Relaxed crystal structures

V2CrC2 (Cmcm), relaxed in r2SCAN:
{"group": "Cmcm", "cell": {"a": 2.893, "b": 9.394, "c": 6.925}, "sites": [["Cr", "4c", 0, 0.0943, 0.25], ["V", "8f", 0, 0.3592, 0.0693], ["C", "4a", 0, 0, 0], ["C", "4c", 0, 0.7359, 0.25]]}
